Relaxed surfaces of CsPb26HSe26 (Fm-3m)

Miller indices refer to the conventional cell with roughly a = 18.5 Å. A slab's termination, or an adsorbate's site, needn't be the most stable one. Unless it was free, the lattice is the bulk crystal's, which may come from another functional.

A (100) slab (2 Cs, 2 H, 52 Pb and 52 Se atoms), relaxed in r2SCAN with the first 36 atoms held:
108
Lattice="13.1281 0 0 0 13.1281 0 0 0 31.9249" pbc="T T F"
Cs 0 0 14.452
Pb 4.401 0 14.452
Pb 8.728 0 14.452
Se 6.564 2.185 14.452
Se 2.394 2.394 14.452
Se 10.734 2.394 14.452
Pb 0 4.401 14.452
Pb 4.428 4.428 14.452
Pb 8.7 4.428 14.452
Se 2.185 6.564 14.452
H 6.564 6.564 14.452
Se 10.943 6.564 14.452
Pb 0 8.728 14.452
Pb 4.428 8.7 14.452
Pb 8.7 8.7 14.452
Se 2.394 10.734 14.452
Se 10.734 10.734 14.452
Se 6.564 10.943 14.452
Se 4.376 0 17.546
Se 8.752 0 17.546
Pb 6.564 2.187 17.547
Se 0 4.376 17.546
Se 4.375 4.375 17.548
Se 8.753 4.375 17.548
Pb 2.187 6.564 17.547
Pb 6.564 6.564 17.473
Pb 10.941 6.564 17.547
Se 0 8.752 17.546
Se 4.375 8.753 17.548
Se 8.753 8.753 17.548
Pb 6.564 10.941 17.547
Pb 2.2 2.2 17.564
Pb 10.928 2.2 17.564
Pb 2.2 10.928 17.564
Pb 10.928 10.928 17.564
Se 0 0 17.837
Pb 0 0 8.187
Se 2.204 2.204 8.288
Se 6.564 2.185 8.31
Se 10.924 2.204 8.288
Se 2.185 6.564 8.31
Se 10.943 6.564 8.31
Se 2.204 10.924 8.288
Se 6.564 10.943 8.31
Se 10.924 10.924 8.288
Pb 4.384 0 8.353
Pb 8.744 0 8.353
Pb 0 4.384 8.353
Pb 4.365 4.365 8.359
Pb 8.763 4.365 8.359
Se 6.564 6.564 8.421
Pb 0 8.744 8.353
Pb 4.365 8.763 8.359
Pb 8.763 8.763 8.359
Se 0 0 10.988
Se 4.376 0 11.232
Se 8.752 0 11.232
Pb 2.183 2.183 11.191
Pb 6.564 2.188 11.221
Pb 10.945 2.183 11.191
Se 0 4.376 11.232
Se 4.374 4.374 11.23
Se 8.754 4.374 11.23
Pb 2.188 6.564 11.221
Pb 10.94 6.564 11.221
Se 0 8.752 11.232
Se 4.374 8.754 11.23
Se 8.754 8.754 11.23
Pb 2.183 10.945 11.191
Pb 6.564 10.94 11.221
Pb 10.945 10.945 11.191
Pb 6.564 6.564 11.253
Se 6.564 6.564 20.561
Se 6.564 2.191 20.745
Se 2.191 6.564 20.745
Se 10.937 6.564 20.745
Se 6.564 10.937 20.745
Pb 4.347 0 20.756
Pb 8.781 0 20.756
Se 2.184 2.184 20.8
Se 10.944 2.184 20.8
Pb 0 4.347 20.756
Pb 4.425 4.425 20.764
Pb 8.703 4.425 20.764
Pb 4.425 8.703 20.764
Pb 8.703 8.703 20.764
Pb 0 8.781 20.756
Se 2.184 10.944 20.8
Se 10.944 10.944 20.8
Pb 0 0 20.964
H 0 0 23.077
Pb 6.564 2.142 23.604
Pb 2.258 2.258 23.645
Pb 10.871 2.258 23.645
Pb 2.142 6.564 23.604
Pb 10.986 6.564 23.604
Pb 2.258 10.871 23.645
Pb 10.871 10.871 23.645
Pb 6.564 10.986 23.604
Se 4.396 0 23.684
Se 8.733 0 23.684
Se 4.261 4.261 23.709
Se 8.868 4.261 23.709
Se 0 4.396 23.684
Se 0 8.733 23.684
Se 4.261 8.868 23.709
Se 8.868 8.868 23.709
Cs 6.564 6.564 25.021

A (100) slab (2 Cs, 2 H, 52 Pb and 52 Se atoms), relaxed in r2SCAN with the first 36 atoms held:
108
Lattice="13.1281 0 0 0 13.1281 0 0 0 32.434" pbc="T T F"
Pb 6.564 6.564 14.597
Se 4.376 0 14.67
Se 8.752 0 14.67
Pb 2.2 2.2 14.687
Pb 6.564 2.187 14.671
Pb 10.928 2.2 14.687
Se 0 4.376 14.67
Se 4.375 4.375 14.672
Se 8.753 4.375 14.672
Pb 2.187 6.564 14.671
Pb 10.941 6.564 14.671
Se 0 8.752 14.67
Se 4.375 8.753 14.672
Se 8.753 8.753 14.672
Pb 2.2 10.928 14.687
Pb 6.564 10.941 14.671
Pb 10.928 10.928 14.687
Se 0 0 14.961
Se 6.564 6.564 17.473
Pb 4.364 4.364 17.747
Pb 8.764 4.364 17.747
Pb 4.364 8.764 17.747
Pb 8.764 8.764 17.747
Pb 0 0 17.837
Pb 4.377 0 17.763
Pb 8.751 0 17.763
Se 2.189 2.189 17.762
Se 6.564 2.188 17.764
Se 10.939 2.189 17.762
Pb 0 4.377 17.763
Se 2.188 6.564 17.764
Se 10.94 6.564 17.764
Pb 0 8.751 17.763
Se 2.189 10.939 17.762
Se 6.564 10.94 17.764
Se 10.939 10.939 17.762
Se 0 0 8.262
Pb 6.564 6.564 8.289
Se 4.372 0 8.503
Se 8.756 0 8.503
Pb 2.155 2.155 8.523
Pb 6.564 2.191 8.52
Pb 10.973 2.155 8.523
Se 0 4.372 8.503
Se 4.381 4.381 8.457
Se 8.748 4.381 8.457
Pb 2.191 6.564 8.52
Pb 10.937 6.564 8.52
Se 4.381 8.748 8.457
Se 8.748 8.748 8.457
Se 0 8.756 8.503
Pb 6.564 10.937 8.52
Pb 2.155 10.973 8.523
Pb 10.973 10.973 8.523
H 6.564 6.564 10.254
Pb 4.438 4.438 11.3
Pb 8.69 4.438 11.3
Pb 4.438 8.69 11.3
Pb 8.69 8.69 11.3
Pb 4.408 0 11.395
Pb 8.72 0 11.395
Se 6.564 2.184 11.402
Se 2.411 2.411 11.412
Se 10.717 2.411 11.412
Pb 0 4.408 11.395
Se 2.184 6.564 11.402
Se 10.944 6.564 11.402
Pb 0 8.72 11.395
Se 2.411 10.717 11.412
Se 10.717 10.717 11.412
Se 6.564 10.944 11.402
Cs 0 0 11.647
Cs 6.564 6.564 20.787
Se 4.38 0 21.032
Se 8.748 0 21.032
Pb 6.564 2.156 21.039
Se 4.153 4.153 21.022
Se 8.975 4.153 21.022
Se 0 4.38 21.032
Pb 2.156 6.564 21.039
Pb 10.972 6.564 21.039
Se 0 8.748 21.032
Se 4.153 8.975 21.022
Se 8.975 8.975 21.022
Pb 6.564 10.972 21.039
Pb 2.126 2.126 21.134
Pb 11.003 2.126 21.134
Pb 2.126 11.003 21.134
Pb 11.003 11.003 21.134
H 0 0 22.18
Pb 4.373 0 23.914
Pb 8.755 0 23.914
Se 6.564 2.192 23.931
Pb 0 4.373 23.914
Pb 4.409 4.409 23.911
Pb 8.719 4.409 23.911
Se 2.192 6.564 23.931
Se 10.936 6.564 23.931
Pb 4.409 8.719 23.911
Pb 8.719 8.719 23.911
Pb 0 8.755 23.914
Se 6.564 10.936 23.931
Se 2.184 2.184 23.977
Se 10.945 2.184 23.977
Se 2.184 10.945 23.977
Se 10.945 10.945 23.977
Pb 0 0 24.145
Se 6.564 6.564 24.172

A (210) slab (3 Cs, 3 H, 78 Pb and 78 Se atoms), relaxed in r2SCAN with the first 54 atoms held:
162
Lattice="18.566 0 0 -9.283 20.7574 0 0 0 27.7111" pbc="T T F"
Se 0 1.123 12.341
Pb 9.283 15.255 12.406
Pb 3.112 1.368 12.464
Se 6.187 1.382 12.471
Pb 9.283 1.449 12.504
Se 12.379 1.382 12.471
Pb 15.454 1.368 12.464
Se -3.094 8.303 12.472
Pb 0 8.326 12.464
Se 3.094 8.303 12.472
Pb 6.188 8.304 12.471
Se 9.283 8.305 12.471
Pb 12.378 8.304 12.471
Se -6.187 15.221 12.473
Pb -3.112 15.214 12.487
Pb 3.112 15.214 12.487
Se 6.187 15.221 12.473
Se 0 15.092 12.732
Pb 9.283 11.063 13.832
Cs 0 4.151 13.856
Se 3.386 4.151 13.856
Pb 6.262 4.151 13.856
H 9.283 4.151 13.856
Pb 12.304 4.151 13.856
Se 15.18 4.151 13.856
Pb -3.095 11.07 13.855
Se 0 11.07 13.853
Pb 3.095 11.07 13.855
Se 6.189 11.071 13.855
Se 12.377 11.071 13.855
Pb -6.188 17.99 13.856
Se -3.094 17.99 13.856
Pb 0 17.997 13.879
Se 3.094 17.99 13.856
Pb 6.188 17.99 13.856
Se 9.283 17.991 13.858
Se 9.283 13.968 14.979
Se 3.094 0 15.239
Pb 6.188 -0.001 15.24
Pb 12.378 -0.001 15.24
Se 15.472 0 15.239
Pb 3.112 6.935 15.247
Se 6.187 6.921 15.24
Pb 9.283 6.854 15.207
Se 12.379 6.921 15.24
Pb 15.454 6.935 15.247
Pb -6.171 13.846 15.224
Se -3.096 13.839 15.238
Se 3.096 13.839 15.238
Pb 6.171 13.846 15.224
Pb 9.283 20.734 15.247
Se 0 20.755 15.24
Pb 0 13.805 15.305
Se 0 7.18 15.37
Cs 0 17.198 8.348
Se 3.129 6.935 8.411
Se 15.437 6.935 8.411
Pb 0 7.078 8.431
Se 0 13.763 8.407
Se 6.179 13.789 8.422
Se 12.387 13.789 8.422
Se -3.069 20.742 8.432
Se 3.069 20.742 8.432
Se 9.283 20.688 8.377
Se 9.283 6.853 8.505
Pb 9.283 13.707 8.525
Pb 3.1 0.019 8.564
Pb 15.465 0.019 8.564
Pb 9.283 0.239 8.619
Pb 6.153 6.963 8.579
Pb 12.413 6.963 8.579
Pb -2.962 13.854 8.599
Pb 2.962 13.854 8.599
H 9.283 15.394 9.487
Pb 0 2.429 9.711
Se 3.095 2.613 9.708
Se 15.471 2.613 9.708
Se 6.194 9.547 9.73
Se 12.372 9.547 9.73
Pb -6.136 16.244 9.731
Pb 6.136 16.244 9.731
Se -3.266 16.458 9.715
Se 3.266 16.458 9.715
Pb 6.15 2.504 9.776
Pb 12.415 2.504 9.776
Se 9.283 2.737 9.804
Pb -3.072 9.436 9.773
Pb 3.072 9.436 9.773
Pb 9.283 9.426 9.769
Se 0 9.586 9.761
Se 0 5.638 10.831
Pb 3.07 5.518 10.965
Pb 15.496 5.518 10.965
Pb 9.283 5.566 11.028
Pb 6.185 12.413 10.985
Pb 12.381 12.413 10.985
Pb 0 12.569 11.019
Pb -3.105 19.32 11.021
Pb 3.105 19.32 11.021
Pb 9.283 19.333 11.016
Se 6.193 5.566 11.094
Se 12.373 5.566 11.094
Se -3.102 12.482 11.117
Se 3.102 12.482 11.117
Se 9.283 12.477 11.121
Se -6.17 19.412 11.083
Se 6.17 19.412 11.083
Se 0 19.547 11.128
Se 6.193 2.737 16.618
Se 12.373 2.737 16.618
Se 9.283 9.513 16.583
Se -3.113 9.648 16.628
Se 3.113 9.648 16.628
Se -6.181 16.579 16.594
Se 0 16.583 16.59
Se 6.181 16.579 16.594
Pb 9.283 2.737 16.683
Pb 3.07 2.785 16.746
Pb 15.496 2.785 16.746
Pb 0 9.727 16.695
Pb 6.178 9.74 16.69
Pb 12.388 9.74 16.69
Pb 9.283 16.491 16.692
Pb -3.098 16.647 16.726
Pb 3.098 16.647 16.726
Se 0 2.665 16.88
Se 9.283 5.566 17.907
Pb 6.15 5.799 17.935
Pb 12.415 5.799 17.935
Se 9.283 19.474 17.95
Pb -6.211 19.625 17.938
Pb 0 19.635 17.942
Pb 6.211 19.625 17.938
Se 3.095 5.69 18.003
Se 15.471 5.69 18.003
Pb 0 5.874 18
Se 6.017 12.602 17.996
Se 12.549 12.602 17.996
Pb -3.147 12.817 17.98
Pb 3.147 12.817 17.98
Se -3.089 19.514 17.981
Se 3.089 19.514 17.981
H 0 13.666 18.224
Pb 6.153 1.34 19.132
Pb 12.413 1.34 19.132
Pb 9.283 8.063 19.092
Pb -3.1 8.284 19.147
Pb 3.1 8.284 19.147
Pb -6.321 15.207 19.112
Pb 6.321 15.207 19.112
Se 9.283 1.45 19.206
Pb 0 15.354 19.187
Pb 0 1.225 19.28
Se 3.129 1.368 19.3
Se 15.437 1.368 19.3
Se 6.214 8.319 19.279
Se 12.352 8.319 19.279
Se 0 8.372 19.334
Se -3.104 15.271 19.289
Se 3.104 15.271 19.289
Se 9.283 15.298 19.304
Cs 9.283 11.863 19.363

A (110) slab (2 Cs, 2 H, 52 Pb and 52 Se atoms), relaxed in r2SCAN with the first 54 atoms held:
108
Lattice="13.1281 0 0 0 18.566 0 0 0 29.5598" pbc="T T F"
Pb 0 0 12.541
Pb 4.428 0 12.514
Pb 8.7 0 12.514
Se 0 3.094 12.566
Se 4.375 3.096 12.567
Se 8.753 3.096 12.567
Pb 0 6.188 12.565
Pb 4.364 6.171 12.578
Pb 8.764 6.171 12.578
Se 0 9.283 12.563
Pb 0 12.378 12.565
Pb 4.364 12.395 12.578
Pb 8.764 12.395 12.578
Se 0 15.472 12.566
Se 4.375 15.47 12.567
Se 8.753 15.47 12.567
Se 4.17 9.283 12.772
Se 8.958 9.283 12.772
Se 2.394 0 14.548
Se 10.734 0 14.548
Pb 2.2 3.112 14.742
Pb 10.928 3.112 14.742
Pb 2.2 15.454 14.742
Pb 10.928 15.454 14.742
Se 6.564 0 14.757
Pb 6.564 3.095 14.755
Se 2.189 6.187 14.753
Se 6.564 6.189 14.754
Se 10.939 6.187 14.753
Pb 2.136 9.283 14.806
Pb 6.564 9.283 14.778
Pb 10.992 9.283 14.806
Se 2.189 12.379 14.753
Se 6.564 12.377 14.754
Se 10.939 12.379 14.753
Pb 6.564 15.471 14.755
Cs 0 0 16.942
Pb 4.401 0 16.942
Pb 8.728 0 16.942
Se 4.376 3.094 16.942
Se 8.752 3.094 16.942
Se 0 3.386 16.942
Pb 4.377 6.188 16.942
Pb 8.751 6.188 16.942
Pb 0 6.262 16.942
H 0 9.283 16.942
Se 4.379 9.283 16.942
Se 8.75 9.283 16.942
Pb 0 12.304 16.942
Pb 4.377 12.378 16.942
Pb 8.751 12.378 16.942
Se 0 15.18 16.942
Se 4.376 15.472 16.942
Se 8.752 15.472 16.942
Se 0 3.11 8.277
Se 0 9.283 8.336
Se 0 15.456 8.277
Pb 0 0 8.38
Pb 0 6.221 8.468
Pb 0 12.345 8.468
Cs 6.564 9.283 9.863
Se 2.079 0 10.298
Se 11.049 0 10.298
Pb 1.972 3.083 10.341
Pb 11.157 3.083 10.341
Pb 1.972 15.483 10.341
Pb 11.157 15.483 10.341
Se 2.104 6.188 10.375
Se 11.024 6.188 10.375
Pb 2 9.283 10.422
Pb 11.128 9.283 10.422
Se 2.104 12.378 10.375
Se 11.024 12.378 10.375
Se 6.564 5.95 10.58
Se 6.564 12.616 10.58
Pb 6.564 3.208 10.704
Pb 6.564 15.358 10.704
H 6.564 0 11.586
Pb 2.451 3.079 19.142
Pb 10.677 3.079 19.142
Pb 2.423 9.283 19.105
Pb 10.705 9.283 19.105
Pb 2.451 15.487 19.142
Pb 10.677 15.487 19.142
Se 2.314 6.186 19.15
Se 10.814 6.186 19.15
Se 2.314 12.38 19.15
Se 10.814 12.38 19.15
Se 2.476 0 19.309
Se 6.564 0 19.265
Se 10.652 0 19.309
Se 6.564 6.192 19.273
Se 6.564 12.374 19.273
Pb 6.564 3.096 19.413
Pb 6.564 9.283 19.398
Pb 6.564 15.47 19.413
Pb 4.306 6.166 21.132
Pb 8.822 6.166 21.132
Pb 4.306 12.4 21.132
Pb 8.822 12.4 21.132
Pb 4.429 0 21.241
Pb 8.699 0 21.241
Se 4.305 9.283 21.223
Se 8.824 9.283 21.223
Se 4.376 3.124 21.295
Se 8.752 3.124 21.295
Se 4.376 15.442 21.295
Se 8.752 15.442 21.295
